Relaxed structures from a DFT study of CH3C(CH2)CH3 adsorbed on Al-terminated RuAl(100)

They can include metastable forms and reference structures, such as a clean host or a free molecule. Learned potentials proposed many of the starting structures, and made any amorphous part.

A slab (Al48C4H8Ru36), relaxed in rev-vdW-DF2 with the first 48 atoms held:
96
Lattice="10.7907 0 0 -4.1503 9.9606 0 0 0 27.5" pbc="T T F"
Al 0 0 6
Al 4.15 0.83 6
Al 8.3 1.66 6
Al 1.66 2.49 6
Al 5.81 3.32 6
Al -0.83 4.15 6
Al 3.32 4.98 6
Al 7.471 5.81 6
Al 0.83 6.64 6
Al 4.98 7.471 6
Al -1.66 8.3 6
Al 2.49 9.131 6
Ru 2.075 0.415 7.496
Ru 6.225 1.245 7.496
Ru -0.415 2.075 7.496
Ru 3.735 2.905 7.496
Ru 7.886 3.735 7.496
Ru 1.245 4.565 7.496
Ru 5.395 5.395 7.496
Ru -1.245 6.225 7.496
Ru 2.905 7.056 7.496
Ru 7.055 7.886 7.496
Ru 0.415 8.716 7.496
Ru 4.565 9.546 7.496
Al 0 0 8.993
Al 4.15 0.83 8.993
Al 8.3 1.66 8.993
Al 1.66 2.49 8.993
Al 5.81 3.32 8.993
Al -0.83 4.15 8.993
Al 3.32 4.98 8.993
Al 7.471 5.81 8.993
Al 0.83 6.64 8.993
Al 4.98 7.471 8.993
Al -1.66 8.3 8.993
Al 2.49 9.131 8.993
Ru 2.075 0.415 10.489
Ru 6.225 1.245 10.489
Ru -0.415 2.075 10.489
Ru 3.735 2.905 10.489
Ru 7.886 3.735 10.489
Ru 1.245 4.565 10.489
Ru 5.395 5.395 10.489
Ru -1.245 6.225 10.489
Ru 2.905 7.056 10.489
Ru 7.055 7.886 10.489
Ru 0.415 8.716 10.489
Ru 4.565 9.546 10.489
Al 4.156 0.831 11.972
Al 8.296 1.66 11.971
Al 1.665 2.497 11.987
Al 5.797 3.316 11.975
Al -0.831 4.156 11.972
Al 3.316 4.975 11.975
Al 7.469 5.823 11.975
Al 0.831 6.627 11.975
Al 4.984 7.476 11.975
Al -1.659 8.296 11.971
Al 2.502 9.134 11.975
Al 6.636 9.954 11.988
Ru 2.061 0.424 13.487
Ru 6.227 1.246 13.533
Ru -0.401 2.066 13.487
Ru 3.704 2.896 13.549
Ru 7.87 3.744 13.526
Ru 1.249 4.533 13.549
Ru 5.391 5.397 13.523
Ru -1.245 6.227 13.533
Ru 2.909 7.052 13.523
Ru 7.054 7.915 13.546
Ru 0.429 8.705 13.526
Ru 4.593 9.555 13.546
Al 4.122 0.818 14.776
Al 8.331 1.673 14.782
Al 5.785 3.315 14.794
Al -0.83 4.119 14.776
Al 3.315 4.973 14.805
Al 7.465 5.835 14.793
Al 0.835 6.615 14.794
Al 4.986 7.479 14.8
Al -1.66 8.334 14.782
Al 2.515 9.136 14.793
Al 0.036 0.053 15.052
Al 1.625 2.438 15.072
C 0.382 0.573 17.018
C 1.251 1.872 16.985
H 9.267 1.641 17.256
H -2.053 9.179 17.26
H 2.205 1.709 17.524
H 0.74 2.689 17.53
C 9.851 0.831 17.743
C -3.025 9.411 17.745
H 7.183 8.473 17.778
H 5.056 9.896 17.775
H 10.018 1.167 18.786
H -2.78 9.695 18.789

A slab (Al48C4H8Ru36), relaxed in rev-vdW-DF2 with the first 48 atoms held:
96
Lattice="10.7907 0 0 -4.1503 9.9606 0 0 0 27.5" pbc="T T F"
Al 0 0 6
Al 4.15 0.83 6
Al 8.3 1.66 6
Al 1.66 2.49 6
Al 5.81 3.32 6
Al -0.83 4.15 6
Al 3.32 4.98 6
Al 7.471 5.81 6
Al 0.83 6.64 6
Al 4.98 7.471 6
Al -1.66 8.3 6
Al 2.49 9.131 6
Ru 2.075 0.415 7.496
Ru 6.225 1.245 7.496
Ru -0.415 2.075 7.496
Ru 3.735 2.905 7.496
Ru 7.886 3.735 7.496
Ru 1.245 4.565 7.496
Ru 5.395 5.395 7.496
Ru -1.245 6.225 7.496
Ru 2.905 7.056 7.496
Ru 7.055 7.886 7.496
Ru 0.415 8.716 7.496
Ru 4.565 9.546 7.496
Al 0 0 8.993
Al 4.15 0.83 8.993
Al 8.3 1.66 8.993
Al 1.66 2.49 8.993
Al 5.81 3.32 8.993
Al -0.83 4.15 8.993
Al 3.32 4.98 8.993
Al 7.471 5.81 8.993
Al 0.83 6.64 8.993
Al 4.98 7.471 8.993
Al -1.66 8.3 8.993
Al 2.49 9.131 8.993
Ru 2.075 0.415 10.489
Ru 6.225 1.245 10.489
Ru -0.415 2.075 10.489
Ru 3.735 2.905 10.489
Ru 7.886 3.735 10.489
Ru 1.245 4.565 10.489
Ru 5.395 5.395 10.489
Ru -1.245 6.225 10.489
Ru 2.905 7.056 10.489
Ru 7.055 7.886 10.489
Ru 0.415 8.716 10.489
Ru 4.565 9.546 10.489
Al 4.155 0.831 11.972
Al 8.296 1.66 11.971
Al 1.665 2.497 11.987
Al 5.797 3.316 11.975
Al -0.831 4.156 11.971
Al 3.316 4.975 11.975
Al 7.469 5.823 11.975
Al 0.831 6.627 11.975
Al 4.984 7.476 11.975
Al -1.659 8.296 11.971
Al 2.502 9.134 11.975
Al 6.636 9.954 11.987
Ru 2.061 0.424 13.487
Ru 6.227 1.246 13.533
Ru -0.401 2.066 13.486
Ru 3.704 2.896 13.549
Ru 7.87 3.744 13.526
Ru 1.249 4.534 13.548
Ru 5.391 5.398 13.523
Ru -1.245 6.227 13.533
Ru 2.909 7.052 13.523
Ru 7.053 7.915 13.546
Ru 0.429 8.705 13.526
Ru 4.593 9.556 13.546
Al 4.121 0.818 14.776
Al 8.331 1.673 14.781
Al 5.785 3.315 14.794
Al -0.83 4.119 14.776
Al 3.315 4.973 14.805
Al 7.465 5.835 14.793
Al 0.835 6.615 14.794
Al 4.986 7.479 14.8
Al -1.661 8.334 14.783
Al 2.515 9.136 14.793
Al 0.034 0.053 15.052
Al 1.622 2.44 15.072
C 0.368 0.582 17.018
C 1.281 1.851 16.984
H 9.294 1.729 17.212
H -2.126 9.125 17.305
H 2.253 1.633 17.468
H 0.83 2.667 17.582
H 9.155 0.03 17.745
C 9.835 0.899 17.716
H 7.077 8.489 17.809
C -3.094 9.403 17.773
H 9.997 1.238 18.759
H -2.855 9.693 18.816

A slab (Al48C4H8Ru36), relaxed in rev-vdW-DF2 with the first 48 atoms held:
96
Lattice="10.7907 0 0 -4.1503 9.9606 0 0 0 27.5" pbc="T T F"
Al 0 0 6
Al 4.15 0.83 6
Al 8.3 1.66 6
Al 1.66 2.49 6
Al 5.81 3.32 6
Al -0.83 4.15 6
Al 3.32 4.98 6
Al 7.471 5.81 6
Al 0.83 6.64 6
Al 4.98 7.471 6
Al -1.66 8.3 6
Al 2.49 9.131 6
Ru 2.075 0.415 7.496
Ru 6.225 1.245 7.496
Ru -0.415 2.075 7.496
Ru 3.735 2.905 7.496
Ru 7.886 3.735 7.496
Ru 1.245 4.565 7.496
Ru 5.395 5.395 7.496
Ru -1.245 6.225 7.496
Ru 2.905 7.056 7.496
Ru 7.055 7.886 7.496
Ru 0.415 8.716 7.496
Ru 4.565 9.546 7.496
Al 0 0 8.993
Al 4.15 0.83 8.993
Al 8.3 1.66 8.993
Al 1.66 2.49 8.993
Al 5.81 3.32 8.993
Al -0.83 4.15 8.993
Al 3.32 4.98 8.993
Al 7.471 5.81 8.993
Al 0.83 6.64 8.993
Al 4.98 7.471 8.993
Al -1.66 8.3 8.993
Al 2.49 9.131 8.993
Ru 2.075 0.415 10.489
Ru 6.225 1.245 10.489
Ru -0.415 2.075 10.489
Ru 3.735 2.905 10.489
Ru 7.886 3.735 10.489
Ru 1.245 4.565 10.489
Ru 5.395 5.395 10.489
Ru -1.245 6.225 10.489
Ru 2.905 7.056 10.489
Ru 7.055 7.886 10.489
Ru 0.415 8.716 10.489
Ru 4.565 9.546 10.489
Al 0.002 0.004 11.968
Al 4.147 0.831 11.968
Al 8.307 1.662 11.968
Al 1.659 2.49 11.976
Al 5.805 3.319 11.968
Al -0.828 4.148 11.968
Al 3.318 4.977 11.968
Al 7.471 5.81 11.965
Al 0.831 6.635 11.968
Al 4.98 7.471 11.965
Al -1.661 8.306 11.968
Al 2.49 9.13 11.965
Ru 2.075 0.423 13.541
Ru 6.228 1.244 13.525
Ru -0.406 2.078 13.548
Ru 3.727 2.903 13.541
Ru 7.881 3.736 13.528
Ru 1.247 4.558 13.54
Ru 5.397 5.397 13.526
Ru -1.247 6.23 13.527
Ru 2.906 7.058 13.527
Ru 7.055 7.883 13.528
Ru 0.418 8.711 13.528
Ru 4.564 9.543 13.528
Al 4.155 0.825 14.785
Al 8.303 1.66 14.786
Al 5.804 3.319 14.79
Al -0.834 4.157 14.779
Al 3.323 4.985 14.784
Al 7.471 5.81 14.794
Al 0.831 6.632 14.791
Al 4.981 7.47 14.794
Al -1.661 8.308 14.79
Al 2.491 9.132 14.794
Al 6.641 9.956 14.778
Al 1.66 2.49 14.864
H 2.907 1.919 17.549
H 10.395 0.537 17.589
C 2.092 2.642 17.632
H -1.134 3.002 17.568
H 2.357 3.698 17.554
H 1.317 0.142 17.943
C 0.845 2.258 17.975
H 0.058 4.277 17.975
C 0.488 0.819 18.192
C -0.258 3.248 18.195
H 0.202 0.652 19.245
H -0.606 3.205 19.242

A slab (Al48C4H8Ru36), relaxed in rev-vdW-DF2 with the first 48 atoms held:
96
Lattice="10.7907 0 0 -4.1503 9.9606 0 0 0 27.5" pbc="T T F"
Al 0 0 6
Al 4.15 0.83 6
Al 8.3 1.66 6
Al 1.66 2.49 6
Al 5.81 3.32 6
Al -0.83 4.15 6
Al 3.32 4.98 6
Al 7.471 5.81 6
Al 0.83 6.64 6
Al 4.98 7.471 6
Al -1.66 8.3 6
Al 2.49 9.131 6
Ru 2.075 0.415 7.496
Ru 6.225 1.245 7.496
Ru -0.415 2.075 7.496
Ru 3.735 2.905 7.496
Ru 7.886 3.735 7.496
Ru 1.245 4.565 7.496
Ru 5.395 5.395 7.496
Ru -1.245 6.225 7.496
Ru 2.905 7.056 7.496
Ru 7.055 7.886 7.496
Ru 0.415 8.716 7.496
Ru 4.565 9.546 7.496
Al 0 0 8.993
Al 4.15 0.83 8.993
Al 8.3 1.66 8.993
Al 1.66 2.49 8.993
Al 5.81 3.32 8.993
Al -0.83 4.15 8.993
Al 3.32 4.98 8.993
Al 7.471 5.81 8.993
Al 0.83 6.64 8.993
Al 4.98 7.471 8.993
Al -1.66 8.3 8.993
Al 2.49 9.131 8.993
Ru 2.075 0.415 10.489
Ru 6.225 1.245 10.489
Ru -0.415 2.075 10.489
Ru 3.735 2.905 10.489
Ru 7.886 3.735 10.489
Ru 1.245 4.565 10.489
Ru 5.395 5.395 10.489
Ru -1.245 6.225 10.489
Ru 2.905 7.056 10.489
Ru 7.055 7.886 10.489
Ru 0.415 8.716 10.489
Ru 4.565 9.546 10.489
Al -0.001 0.005 11.968
Al 4.15 0.83 11.965
Al 8.303 1.663 11.968
Al 1.658 2.492 11.968
Al 5.815 3.322 11.968
Al -0.83 4.151 11.976
Al 3.315 4.979 11.968
Al 7.473 5.809 11.968
Al 0.827 6.637 11.968
Al 4.981 7.47 11.965
Al -1.659 8.294 11.968
Al 2.49 9.131 11.965
Ru 2.076 0.413 13.525
Ru 6.223 1.244 13.527
Ru -0.416 2.083 13.541
Ru 3.74 2.904 13.528
Ru 7.893 3.736 13.541
Ru 1.238 4.562 13.54
Ru 5.39 5.396 13.528
Ru -1.244 6.217 13.548
Ru 2.907 7.058 13.527
Ru 7.052 7.889 13.528
Ru 0.416 8.718 13.528
Ru 4.564 9.544 13.527
Al -0.001 0.007 14.79
Al 4.149 0.829 14.794
Al 8.297 1.656 14.785
Al 1.666 2.487 14.784
Al 5.818 3.322 14.791
Al 3.313 4.979 14.79
Al 7.464 5.811 14.779
Al 0.835 6.642 14.779
Al 4.981 7.47 14.794
Al -1.66 8.298 14.786
Al 2.49 9.13 14.794
Al -0.83 4.151 14.864
H 9.285 2.955 17.553
H 0.309 3.369 17.558
C -0.724 3.713 17.635
H -2.638 6.345 17.575
H -0.129 6.908 17.573
H 7.632 4.669 17.946
C -1.015 4.986 17.975
H 1.056 5.624 17.972
C 8.367 5.449 18.187
C 0.053 6.013 18.196
H 8.22 5.756 19.237
H 0.038 6.361 19.243
